Relaxed surfaces of ZrMgB2O6 (R-3)

Miller indices refer to the conventional cell with roughly a = 4.7 Å, c = 15.1 Å. A slab's termination, or an adsorbate's site, needn't be the most stable one. Unless it was free, the lattice is the bulk crystal's, which may come from another functional.

A (01-12) slab (6 B, 3 Mg, 18 O and 3 Zr atoms), relaxed in r2SCAN:
30
Lattice="4.7525 0 0 0 5.7526 0 0 0 27.9593" pbc="T T F"
O 3.611 3.914 8.765
B 0.153 3.851 9.136
O 0.962 4.976 9.357
O 0.74 2.651 9.538
Zr 2.378 3.77 10.321
Mg 0.062 0.885 10.388
O 3.035 1.838 11.003
O 3.943 4.885 11.256
B 2.383 1.336 12.119
O 1.005 1.377 12.153
O 1.34 4.293 12.163
B 4.718 4.303 12.228
O 3.075 0.839 13.197
O 4.061 3.663 13.262
Zr 0 1.826 13.98
Mg 2.376 4.703 13.98
O 0.691 5.742 14.697
O 1.677 2.813 14.762
B 0.034 5.102 15.731
B 2.37 2.317 15.84
O 3.747 2.276 15.806
O 3.413 5.112 15.797
O 0.81 4.52 16.703
O 1.717 1.814 16.956
Mg 4.69 2.768 17.572
Zr 2.375 5.636 17.638
O 4.012 1.002 18.421
O 3.79 4.429 18.602
B 4.6 5.554 18.823
O 1.141 5.492 19.194

A (10-17) slab (24 B, 12 Mg, 72 O and 12 Zr atoms), relaxed in r2SCAN:
120
Lattice="9.505 0 0 -2.3762 10.8532 0 0 0 26.6581" pbc="T T F"
O 3.859 3.952 7.602
O 8.595 4.069 7.606
O 1.396 4.625 7.703
B 0.058 4.923 7.938
O 6.015 4.795 7.981
B 4.681 4.959 8.01
Mg 2.134 6.362 8.218
O 6.032 1.218 8.342
O 1.26 1.192 8.417
O -0.098 6.175 8.536
O 4.085 6.151 8.526
Zr 2.452 3.053 8.701
Zr 7.11 3.225 8.654
O 3.689 1.384 8.973
O 8.412 1.516 8.986
B 5.004 1.749 9.057
B 0.221 1.812 9.068
O 1.752 7.883 9.382
O 6.5 7.881 9.497
Mg 7.205 0.003 9.558
Mg 0.052 10.796 9.6
O 5.37 2.827 9.829
O 0.651 2.919 9.781
O -0.912 8.99 9.778
O 3.847 8.975 9.76
B 2.473 8.953 9.859
B 7.206 8.975 9.866
Zr 4.83 7.09 10.302
O 3.012 4.192 10.406
O 7.781 4.204 10.401
Zr -0.088 7.097 10.357
O 6.556 10.068 10.412
O 1.793 9.995 10.452
O 5.753 5.348 10.948
B 7.12 5.276 10.939
B 2.394 5.296 10.967
O 1.026 5.399 10.962
O 1.695 0.708 11.36
O 6.455 0.695 11.356
O 3.144 6.351 11.441
Mg -0.014 3.601 11.501
Mg 4.725 3.581 11.514
O 7.851 6.329 11.47
O 3.745 1.729 11.94
O 8.504 1.741 11.923
B 2.373 1.759 11.945
B 7.131 1.76 11.924
O 0.686 7.885 12.203
O 5.435 7.891 12.217
Zr 2.372 10.765 12.337
Zr 7.109 10.77 12.321
O 1.692 2.804 12.523
O 6.446 2.799 12.511
B 0.003 8.922 12.785
B 4.756 8.923 12.797
O -1.377 8.959 12.764
O 3.377 8.966 12.792
O -0.7 4.372 13.315
O 4.049 4.364 13.312
Mg 2.396 7.167 13.291
O 0.7 9.978 13.343
O 5.456 9.986 13.346
Mg 7.109 7.184 13.367
B -0.003 5.428 13.873
O 1.377 5.391 13.894
B 4.749 5.427 13.862
O 6.128 5.384 13.866
O 0.685 0.693 14.135
O 5.435 0.698 14.147
Zr 2.396 3.58 14.337
Zr 7.133 3.585 14.321
O 4.07 6.46 14.441
O -0.686 6.465 14.455
B 0.003 1.738 14.714
B 4.75 1.737 14.734
O 3.377 1.756 14.735
O 8.136 1.768 14.719
Mg 4.78 10.77 15.144
O 1.654 8.021 15.188
O 6.361 7.999 15.217
Mg 0.014 10.749 15.157
O 0.681 2.789 15.299
O 5.426 2.802 15.302
O -1.026 8.951 15.696
O 3.752 9.002 15.71
B 2.385 9.074 15.719
B 7.111 9.054 15.691
O 2.949 4.282 16.246
O 7.712 4.355 16.206
Zr 0.088 7.253 16.301
O 1.724 10.146 16.257
O 6.493 10.158 16.253
Zr 4.675 7.26 16.356
O 6.511 0.67 16.829
B 2.299 5.375 16.792
B 7.032 5.397 16.799
O 1.725 0.578 16.877
O 0.912 5.36 16.88
O 5.658 5.375 16.898
Mg 4.677 3.494 17.1
Mg -0.052 3.554 17.058
O 3.005 6.469 17.161
O 7.753 6.468 17.276
B 2.155 1.685 17.59
B 6.877 1.748 17.601
O 3.47 1.981 17.672
O 8.192 2.113 17.685
Zr 4.771 0.272 18.004
Zr -0.076 0.444 17.957
O 0.098 8.175 18.122
O 5.42 8.199 18.132
O 1.116 2.305 18.241
O 5.849 2.278 18.316
Mg 7.371 7.988 18.44
B 4.824 9.391 18.648
B -0.058 9.427 18.72
O 3.49 9.555 18.677
O -1.396 9.726 18.955
O 0.91 10.281 19.052
O 5.646 10.398 19.056

A (10-14) slab (8 B, 4 Mg, 24 O and 4 Zr atoms), relaxed in r2SCAN:
40
Lattice="4.7525 0 0 0 7.4618 0 0 0 24.9847" pbc="T T F"
O 3.93 5.419 7.523
O 0.799 1.668 7.554
B 0.068 2.52 8.239
O 3.404 2.567 8.207
O 1.345 6.228 8.176
B 4.72 6.286 8.213
Mg 2.307 0.732 8.372
Zr 2.455 4.392 8.441
O 0.67 3.492 9.096
O 4.082 7.189 9.083
O 1.69 0.97 10.347
O 3.069 4.707 10.333
Zr 4.723 7.45 11.046
B 2.384 1.874 11.124
O 3.763 1.862 11.091
Mg 0.039 3.694 11.085
O 0.998 5.595 11.102
B 2.364 5.587 11.154
O 1.714 2.753 11.934
O 3.065 6.464 11.932
O 0.663 0.273 13.051
O 4.063 4.024 13.053
B 0.012 4.902 13.831
O 3.366 1.165 13.894
B 4.745 1.153 13.861
Zr 2.406 3.038 13.939
O 1.378 4.894 13.883
Mg 2.337 6.794 13.9
O 0.686 2.056 14.637
O 4.059 5.782 14.652
O 3.047 3.3 15.901
O 1.706 6.997 15.889
Zr 4.674 6.097 16.544
Mg 0.07 2.295 16.613
B 2.309 0.507 16.746
O 3.725 0.459 16.778
B 2.409 4.203 16.772
O 1.031 4.261 16.809
O 1.577 1.359 17.431
O 3.198 5.07 17.462
